Relaxed structures from a DFT study of the N vacancy at the threading screw (c-type) dislocation in AlN (P63mc)

They can include metastable forms and reference structures, such as a clean host or a free molecule. Learned potentials proposed many of the starting structures, and made any amorphous part.

The defect in the dipole's cell (Al336N335, charge +1), relaxed in r2SCAN:
671
Lattice="17.0646 -18.8737 2.4891 20.2065 18.8737 -2.4891 0 0 9.9566" pbc="T T T"
N 26.643 11.684 -1.419
N 17.379 11.67 -1.334
N 15.846 14.324 -1.321
N 20.459 11.692 -1.209
N 23.552 11.694 -1.238
N 18.91 14.405 -1.105
N 22.006 14.404 -1.053
Al 14.233 9.886 -1.024
Al 26.668 9.882 -0.874
Al 15.804 7.22 -0.826
Al 17.354 9.881 -0.768
Al 15.8 12.536 -0.827
N 20.449 17.111 -0.8
Al 25.115 7.19 -0.746
Al 20.454 9.887 -0.656
Al 23.56 9.888 -0.692
Al 25.116 12.579 -0.677
Al 17.35 4.502 -0.557
Al 18.903 7.188 -0.649
Al 22.009 7.189 -0.622
Al 18.9 12.584 -0.627
Al 22.007 12.584 -0.577
Al 20.456 4.495 -0.466
Al 23.573 4.492 -0.52
Al 17.339 15.272 -0.521
Al 20.451 15.277 -0.394
Al 18.907 1.809 -0.23
Al 22.021 1.806 -0.22
N 4.91 4.51 -0.106
N 31.189 1.862 -0.013
Al 23.53 -0.883 0.118
Al 1.797 0.883 0.087
Al 4.895 0.883 0.088
Al 35.952 0.881 0.132
N 7.977 4.616 0.097
Al 14.123 -0.92 0.198
Al 7.938 0.928 0.248
N 9.333 2.075 0.172
N 32.833 4.52 0.212
Al 26.572 -0.926 0.303
Al 32.759 0.923 0.255
N 9.597 7.206 0.403
Al 15.769 -3.575 0.496
Al 25.084 -3.592 0.532
Al 6.454 3.594 0.481
N 11.156 9.891 0.544
N 11.069 -4.498 0.601
N 11.159 4.502 0.587
N 29.789 -4.503 0.67
Al 29.695 -1.499 0.737
Al 11.064 1.5 0.673
N 29.711 4.503 0.683
Al 12.666 -3.523 0.825
Al 7.982 6.347 0.809
N 12.71 7.203 0.759
Al 26.606 -6.345 0.896
Al 31.309 3.527 0.898
Al 9.449 3.771 0.881
N 28.188 7.193 0.881
N 14.259 9.899 0.877
Al 28.077 -3.77 0.952
N 12.875 1.958 1.039
N 26.633 9.879 1.025
N 7.977 -4.483 1.055
N 31.506 -1.957 1.103
N 26.621 4.485 1.126
N 14.283 4.551 1.096
N 15.818 7.209 1.075
N 25.083 7.188 1.15
N 17.362 9.899 1.131
N 15.806 12.602 1.068
Al 11.128 -6.28 1.18
N 9.562 -1.733 1.22
Al 11.121 6.302 1.167
N 20.451 9.895 1.244
N 23.541 9.896 1.208
N 25.09 12.598 1.225
Al 9.569 -8.987 1.32
Al 29.744 -6.298 1.27
N 4.9 -4.474 1.344
N 28.199 1.735 1.285
N 17.348 4.471 1.343
Al 29.777 6.281 1.282
N 18.903 7.181 1.251
N 21.995 7.183 1.279
Al 12.676 8.997 1.317
N 18.905 12.609 1.272
N 21.997 12.604 1.323
N 20.445 4.471 1.435
N 23.543 4.474 1.383
N 17.349 15.315 1.37
Al 9.562 -3.614 1.511
N 6.426 -1.772 1.526
Al 28.219 8.982 1.467
Al 14.224 11.689 1.472
N 20.447 15.306 1.504
Al 8.013 -6.298 1.551
Al 31.334 -3.675 1.631
N 34.403 -1.743 1.627
N 15.772 1.745 1.579
N 25.067 1.773 1.572
Al 28.207 3.617 1.582
Al 12.707 3.679 1.558
Al 14.239 6.342 1.574
Al 26.66 6.297 1.638
Al 15.789 9.005 1.619
N 3.347 -1.767 1.666
N 18.883 1.765 1.671
N 21.987 1.767 1.681
Al 25.103 8.983 1.717
Al 17.34 11.689 1.744
Al 26.65 11.653 1.664
Al 15.764 14.39 1.732
Al 17.337 6.295 1.811
Al 18.894 8.988 1.797
Al 22 8.988 1.832
Al 23.552 11.684 1.84
Al 6.465 -3.608 1.914
Al 15.775 3.606 1.914
Al 20.446 6.291 1.911
Al 23.553 6.293 1.861
Al 20.445 11.687 1.867
N 17.306 -0.933 1.993
N 20.428 -0.927 1.985
N 23.531 -0.933 2.023
N 1.792 0.928 1.987
N 4.897 0.933 1.994
N 35.943 0.936 2.027
Al 25.107 3.608 1.965
Al 18.881 14.385 1.971
Al 21.998 14.379 2.024
Al 3.355 -3.6 2.073
N 14.099 -0.978 2.119
N 7.942 0.944 2.114
Al 18.886 3.6 2.075
Al 21.997 3.6 2.09
Al 7.877 -0.884 2.224
N 26.575 -0.94 2.167
Al 32.772 -0.943 2.244
Al 10.662 -0.711 2.207
Al 14.14 0.946 2.187
N 32.737 0.981 2.175
N 18.865 -14.373 2.334
N 18.874 -3.612 2.264
N 21.987 -3.614 2.284
Al 4.889 -0.91 2.334
Al 29.307 0.716 2.269
Al 17.319 0.911 2.337
Al 26.52 0.888 2.276
Al 20.433 17.07 2.271
N 15.744 -14.37 2.425
N 20.428 -6.296 2.445
N 15.756 -3.619 2.391
N 25.099 -3.622 2.437
Al 1.795 -0.909 2.373
Al 35.952 -0.907 2.37
Al 20.433 0.911 2.371
Al 23.528 0.911 2.363
N 10.973 1.004 2.437
N 6.469 3.625 2.387
N 17.316 -11.683 2.524
N 20.424 -11.675 2.492
N 18.875 -8.988 2.537
N 17.324 -6.3 2.498
N 23.544 -6.303 2.543
N 29.604 -1.001 2.499
N 23.52 -11.646 2.609
N 15.772 -8.999 2.644
N 21.977 -8.979 2.562
N 14.204 -11.67 2.698
N 25.097 -8.996 2.74
N 14.211 -6.337 2.695
N 12.639 -3.679 2.73
Al 15.744 -1.764 2.729
Al 18.873 -1.776 2.668
Al 21.981 -1.779 2.688
Al 3.348 1.779 2.673
N 9.551 3.7 2.741
N 8.021 6.329 2.709
N 26.646 -6.326 2.795
N 28.178 -3.698 2.811
Al 25.064 -1.783 2.818
Al 6.431 1.785 2.774
Al 34.382 1.768 2.778
N 31.284 3.684 2.803
Al 17.313 -15.299 2.875
Al 20.419 -15.299 2.856
N 12.645 -8.988 2.89
Al 20.432 -4.47 2.918
Al 14.205 -15.296 3.04
Al 18.875 -12.604 3.038
N 11.077 -11.674 2.997
Al 17.33 -4.47 2.971
Al 23.535 -4.48 3.007
Al 9.49 1.854 3.046
Al 4.905 4.482 2.968
Al 15.767 -12.6 3.139
Al 21.974 -12.592 3.084
Al 17.329 -9.901 3.148
Al 20.433 -9.891 3.109
Al 18.883 -7.174 3.071
Al 21.981 -7.173 3.104
N 11.085 -6.299 3.082
Al 28.122 -1.852 3.108
N 11.159 6.279 3.068
Al 23.52 -9.872 3.229
N 9.534 -8.986 3.219
Al 15.787 -7.198 3.199
N 29.78 -6.278 3.17
Al 14.241 -4.532 3.178
Al 7.976 4.523 3.228
N 29.736 6.304 3.184
N 12.711 8.974 3.218
Al 14.224 -9.889 3.332
Al 25.075 -7.197 3.285
Al 26.604 -4.52 3.297
Al 12.725 -1.954 3.314
Al 32.887 4.536 3.25
Al 12.666 -12.583 3.38
N 9.422 -3.721 3.38
Al 31.366 1.959 3.381
N 28.192 8.992 3.367
N 14.265 11.677 3.37
Al 26.638 -9.878 3.477
Al 12.675 -7.197 3.48
N 7.955 -6.327 3.451
N 31.298 -3.521 3.529
N 12.673 3.524 3.456
N 28.07 3.725 3.452
N 14.252 6.272 3.468
N 26.608 6.332 3.54
Al 9.569 7.194 3.473
N 15.81 8.977 3.517
Al 11.118 -9.894 3.625
Al 28.19 -7.187 3.586
N 25.08 8.996 3.617
Al 11.129 9.891 3.624
N 17.367 11.682 3.64
N 26.634 11.673 3.565
N 15.833 14.389 3.615
Al 11.098 -4.508 3.666
Al 11.077 4.497 3.685
Al 29.743 4.511 3.749
N 17.35 6.267 3.71
N 18.907 8.976 3.696
N 21.997 8.984 3.734
N 23.548 11.7 3.74
Al 9.563 -7.206 3.838
Al 29.703 -4.493 3.767
N 6.425 -3.573 3.824
N 10.962 -1.373 3.799
N 15.789 3.561 3.805
N 20.446 6.272 3.811
N 23.535 6.277 3.763
Al 12.667 7.191 3.848
N 20.456 11.692 3.769
N 29.606 1.373 3.864
N 25.073 3.575 3.876
N 18.909 14.4 3.874
N 22.008 14.406 3.925
N 3.336 -3.57 3.972
N 18.889 3.57 3.973
N 21.984 3.57 3.99
Al 28.214 7.205 3.951
Al 14.23 9.886 3.956
N 7.899 -0.865 4.071
N 14.132 0.863 4.102
N 26.545 0.867 4.124
Al 14.202 4.488 4.149
Al 26.659 9.879 4.108
Al 15.792 12.576 4.127
Al 7.963 -4.592 4.171
Al 9.283 -2.053 4.206
N 4.875 -0.874 4.234
N 32.759 -0.86 4.16
N 17.314 0.874 4.229
Al 26.609 4.592 4.241
Al 15.78 7.191 4.152
Al 25.089 7.219 4.234
Al 17.342 9.883 4.205
N 20.466 17.108 4.172
Al 31.095 -1.762 4.324
N 1.786 -0.876 4.271
N 35.942 -0.871 4.263
N 20.429 0.877 4.269
N 23.519 0.874 4.263
Al 12.469 1.767 4.258
Al 27.926 2.054 4.269
Al 18.888 7.187 4.327
Al 20.447 9.887 4.321
Al 23.55 9.897 4.287
Al 25.114 12.583 4.301
Al 4.897 -4.502 4.422
Al 17.318 4.493 4.418
Al 21.995 7.194 4.357
Al 18.897 12.58 4.35
Al 22.004 12.587 4.401
Al 20.436 4.496 4.512
Al 23.54 4.502 4.462
Al 17.345 15.267 4.455
N 15.811 -1.824 4.625
N 18.9 -1.812 4.567
N 22.014 -1.811 4.589
Al 34.343 -1.799 4.648
N 3.375 1.812 4.574
Al 15.713 1.803 4.599
Al 20.455 15.276 4.581
Al 3.34 -1.808 4.75
Al 6.426 -1.808 4.663
N 25.151 -1.811 4.72
N 6.511 1.812 4.675
Al 18.867 1.807 4.741
Al 25.068 1.808 4.708
N 34.445 1.83 4.673
N 17.31 -15.257 4.775
N 20.423 -15.259 4.757
N 20.447 -4.498 4.82
Al 21.981 1.808 4.765
N 14.192 -15.251 4.935
N 18.877 -12.576 4.938
N 17.337 -4.506 4.871
N 23.57 -4.5 4.91
N 9.691 1.859 4.902
N 4.932 4.503 4.871
N 15.765 -12.57 5.04
N 21.982 -12.566 4.986
N 20.435 -9.879 5.03
N 18.888 -7.187 4.988
N 21.997 -7.185 5.006
N 28.331 -1.859 4.965
N 17.338 -9.89 5.071
N 23.54 -9.872 5.13
N 15.793 -7.223 5.099
N 14.271 -4.612 5.075
N 12.915 -2.071 5.147
Al 17.353 -0.879 5.064
Al 20.452 -0.881 5.062
Al 23.567 -0.879 5.108
Al 1.815 0.883 5.065
Al 4.93 0.879 5.077
Al 35.989 0.884 5.098
N 8.053 4.517 5.118
N 32.912 4.622 5.147
Al 17.304 -17.093 5.176
N 14.217 -9.873 5.232
N 25.111 -7.202 5.182
N 26.688 -4.518 5.188
Al 14.309 -0.923 5.223
Al 26.761 -0.921 5.233
Al 8.124 0.923 5.178
N 31.554 2.081 5.215
N 12.653 -12.533 5.272
Al 18.895 -3.571 5.342
Al 32.947 0.929 5.282
Al 18.871 -14.402 5.41
N 26.668 -9.887 5.376
N 12.652 -7.202 5.383
Al 22.003 -3.573 5.36
N 9.608 7.195 5.372
Al 15.767 -14.399 5.502
N 11.093 -9.884 5.526
Al 18.889 -8.974 5.521
N 28.237 -7.201 5.484
Al 20.45 -6.264 5.52
Al 15.793 -3.587 5.456
Al 25.109 -3.576 5.527
Al 6.477 3.577 5.475
N 11.157 9.882 5.524
Al 17.333 -11.707 5.594
Al 20.426 -11.699 5.564
Al 21.989 -8.966 5.637
Al 17.333 -6.273 5.567
Al 23.548 -6.272 5.623
N 11.089 -4.498 5.566
Al 11.183 -1.495 5.65
N 11.178 4.499 5.579
N 29.731 4.508 5.649
Al 23.517 -11.671 5.695
Al 15.789 -8.993 5.716
N 9.538 -7.197 5.738
N 29.809 -4.502 5.661
Al 29.825 1.502 5.715
N 12.706 7.189 5.745
Al 14.232 -11.674 5.768
Al 25.088 -8.985 5.817
Al 14.263 -6.341 5.787
Al 9.58 3.527 5.803
Al 8.022 6.292 5.78
Al 26.647 -6.291 5.867
Al 12.798 -3.766 5.857
Al 28.211 -3.526 5.875
Al 31.443 3.773 5.932
N 28.187 7.21 5.852
N 14.262 9.88 5.854
Al 12.674 -8.991 5.966
N 9.373 -1.955 6.018
N 14.27 4.483 6.032
N 15.812 7.185 6.048
N 26.644 9.902 6.008
N 15.846 12.543 6.028
Al 11.121 -11.678 6.082
Al 11.126 -6.296 6.145
N 7.965 -4.547 6.075
N 28.014 1.961 6.081
N 26.609 4.554 6.146
N 25.079 7.212 6.135
N 17.37 9.874 6.104
N 12.686 1.735 6.197
Al 11.118 6.282 6.157
Al 29.775 6.303 6.25
N 18.905 7.175 6.228
N 20.455 9.891 6.223
N 23.544 9.906 6.187
N 25.103 12.61 6.201
Al 9.57 -8.989 6.295
Al 29.741 -6.282 6.26
N 4.899 -4.467 6.322
N 31.32 -1.733 6.265
N 17.348 4.473 6.321
N 21.997 7.183 6.258
Al 12.678 8.985 6.295
N 18.917 12.597 6.252
N 22.006 12.605 6.301
N 20.45 4.469 6.413
N 23.545 4.471 6.362
Al 28.226 8.998 6.446
Al 14.241 11.668 6.439
N 17.381 15.3 6.365
Al 9.54 -3.675 6.537
N 15.821 1.772 6.503
Al 12.684 3.617 6.488
Al 14.234 6.298 6.528
N 20.469 15.306 6.48
Al 8.007 -6.338 6.553
Al 31.312 -3.615 6.561
N 34.452 -1.771 6.551
N 6.475 -1.743 6.559
N 25.116 1.746 6.604
N 18.901 1.767 6.643
Al 28.185 3.679 6.609
Al 26.656 6.342 6.64
Al 15.79 8.986 6.592
Al 26.674 11.688 6.642
N 3.364 -1.763 6.651
N 22.006 1.764 6.666
Al 25.108 9.004 6.7
Al 17.363 11.653 6.722
Al 15.845 14.282 6.731
Al 17.339 6.293 6.789
Al 23.557 6.294 6.84
Al 18.902 8.977 6.775
Al 22.006 8.989 6.811
Al 20.458 11.682 6.847
Al 23.564 11.692 6.818
Al 6.471 -3.602 6.894
Al 15.782 3.609 6.891
Al 25.116 3.605 6.945
Al 20.45 6.289 6.89
N 17.352 -0.933 6.97
N 20.456 -0.928 6.964
N 23.576 -0.935 7.003
N 1.819 0.928 6.965
N 4.941 0.934 6.973
N 35.987 0.935 7.003
Al 18.893 3.6 7.05
Al 18.913 14.373 6.952
Al 22.017 14.38 7.002
N 17.327 -17.058 7.075
Al 3.36 -3.597 7.054
N 14.307 -0.943 7.089
N 32.944 0.943 7.147
N 8.148 0.98 7.099
Al 22.004 3.598 7.072
N 18.891 -3.616 7.243
N 26.783 -0.978 7.152
Al 8.106 -0.943 7.167
Al 30.213 -0.713 7.247
Al 11.578 0.718 7.181
Al 14.367 0.885 7.2
Al 26.748 0.945 7.221
N 18.88 -14.372 7.311
N 22.003 -3.617 7.26
Al 4.927 -0.908 7.317
Al 32.998 -0.886 7.255
Al 35.99 -0.909 7.343
Al 17.358 0.912 7.311
Al 20.453 0.91 7.349
Al 23.567 0.909 7.347
Al 20.473 17.068 7.255
N 15.77 -14.36 7.402
N 20.44 -6.306 7.422
N 15.781 -3.624 7.364
N 25.122 -3.62 7.422
N 11.277 -0.999 7.411
Al 1.814 -0.909 7.351
N 6.49 3.62 7.37
N 17.334 -11.677 7.497
N 20.427 -11.676 7.467
N 21.978 -8.981 7.538
N 17.334 -6.31 7.471
N 23.552 -6.302 7.523
N 29.915 1.005 7.478
N 23.541 -11.674 7.592
N 15.791 -8.984 7.617
Al 18.901 -1.777 7.65
Al 3.374 1.779 7.648
N 14.231 -11.637 7.669
N 25.101 -9.002 7.714
N 14.23 -6.325 7.688
N 12.698 -3.696 7.717
Al 22.009 -1.779 7.663
Al 6.503 1.767 7.709
N 9.607 3.681 7.708
N 8.034 6.337 7.671
Al 20.434 -15.302 7.834
N 26.662 -6.339 7.757
N 28.237 -3.682 7.78
Al 15.817 -1.782 7.751
Al 25.138 -1.767 7.754
Al 34.455 1.786 7.799
N 31.342 3.702 7.791
Al 17.329 -15.299 7.854
N 12.652 -8.976 7.867
Al 17.344 -4.472 7.948
Al 20.446 -4.466 7.899
Al 14.229 -15.279 8.002
Al 18.883 -12.61 8.022
N 11.091 -11.658 7.985
N 11.09 -6.274 8.047
Al 23.55 -4.475 7.989
Al 12.758 -1.849 8.022
Al 4.917 4.473 7.951
Al 15.775 -12.596 8.116
Al 21.988 -12.604 8.067
Al 20.473 -9.916 8.106
Al 21.994 -7.174 8.089
Al 18.892 -7.134 8.064
Al 31.398 1.854 8.087
N 11.162 6.298 8.059
N 29.74 6.283 8.15
Al 17.29 -9.929 8.155
Al 23.537 -9.892 8.207
N 9.54 -8.966 8.197
Al 15.796 -7.19 8.193
N 29.785 -6.303 8.161
Al 14.27 -4.517 8.206
Al 26.634 -4.535 8.227
Al 8.005 4.535 8.157
N 12.713 8.983 8.195
Al 14.23 -9.871 8.314
Al 25.085 -7.201 8.255
Al 9.52 1.957 8.295
Al 32.916 4.523 8.278
N 28.196 8.981 8.345
N 14.269 11.672 8.34
Al 12.707 -12.526 8.367
N 7.996 -6.268 8.448
N 31.45 -3.723 8.43
N 9.575 -3.52 8.435
Al 28.154 -1.957 8.359
N 12.825 3.721 8.358
N 14.292 6.327 8.429
Al 26.64 -9.891 8.453
Al 12.678 -7.185 8.454
N 28.222 3.525 8.507
N 26.649 6.276 8.535
Al 9.57 7.195 8.457
N 15.822 8.993 8.493
Al 11.121 -9.877 8.606
Al 28.193 -7.197 8.569
Al 11.149 4.51 8.644
N 25.095 8.982 8.597
Al 11.126 9.884 8.602
Al 11.171 -4.491 8.664
Al 29.777 -4.511 8.727
Al 29.816 4.496 8.746
N 17.364 6.275 8.692
N 23.551 6.269 8.738
N 18.916 8.973 8.676
N 22.004 8.98 8.711
Al 9.581 -7.185 8.829
N 6.458 -3.558 8.784
N 29.914 -1.369 8.842
N 11.284 1.374 8.778
N 15.822 3.573 8.801
N 25.106 3.561 8.836
N 20.458 6.27 8.79
Al 12.683 7.204 8.815
N 18.912 3.57 8.949
Al 28.231 7.19 8.94
N 3.358 -3.568 8.953
N 14.347 0.865 9.048
N 22.007 3.569 8.97
Al 8.044 -4.484 9.129
N 8.115 -0.861 9.082
N 32.975 -0.864 9.103
N 26.76 0.864 9.136
Al 14.283 4.593 9.148
Al 31.593 -2.052 9.247
Al 9.776 -1.763 9.239
N 1.818 -0.876 9.25
N 4.933 -0.872 9.209
N 35.999 -0.872 9.243
N 17.372 0.874 9.21
N 20.461 0.876 9.248
N 23.577 0.873 9.24
Al 12.963 2.053 9.183
Al 26.69 4.487 9.199
Al 28.423 1.765 9.302
Al 4.929 -4.49 9.398
N 18.873 -1.812 9.55
N 3.348 1.814 9.547
Al 6.533 -1.8 9.579
N 21.985 -1.815 9.562
N 25.075 -1.827 9.65
N 6.437 1.827 9.605
Al 15.82 1.809 9.64
Al 25.175 1.801 9.625
N 20.436 -15.26 9.733
Al 3.38 -1.805 9.721
N 15.737 -1.811 9.651
Al 34.451 -1.806 9.687
N 34.369 1.814 9.7
N 17.324 -15.258 9.754
N 17.314 -4.504 9.848
N 20.431 -4.503 9.797
N 14.214 -15.248 9.907
N 18.878 -12.576 9.918
N 18.877 -7.204 9.944
N 23.544 -4.51 9.888
N 12.558 -1.858 9.877
N 15.769 -12.565 10.014
N 21.984 -12.574 9.964
N 17.33 -9.885 10.03
N 20.423 -9.881 9.985
N 21.987 -7.191 9.984
Al 20.433 -0.882 10.041
N 23.531 -9.882 10.102
N 15.768 -7.197 10.086
N 26.609 -4.618 10.123
N 14.194 -4.516 10.096
Al 17.317 -0.878 10.054
Al 17.331 -17.093 10.158
N 14.214 -9.869 10.21
N 25.086 -7.231 10.154
N 27.965 -2.076 10.192
N 12.668 -12.543 10.266
Al 18.879 -3.572 10.322
Al 21.986 -3.576 10.34
Al 18.881 -14.403 10.391
N 26.664 -9.89 10.354
N 12.638 -7.194 10.352
Al 15.779 -14.392 10.479
Al 20.427 -11.701 10.55
N 11.092 -9.884 10.504
N 28.223 -7.208 10.471
Al 20.439 -6.27 10.504
Al 17.333 -11.705 10.583
Al 18.881 -8.984 10.591
Al 21.983 -8.972 10.619
Al 17.324 -6.271 10.557
Al 23.536 -6.281 10.599
Al 23.52 -11.677 10.667
Al 15.778 -8.979 10.705
N 9.541 -7.19 10.725
Al 14.238 -11.671 10.758
Al 25.076 -9.001 10.796
Al 14.222 -6.288 10.761
Al 12.671 -8.982 10.947
Al 11.123 -11.682 11.055
N 17.299 -17.06 12.059
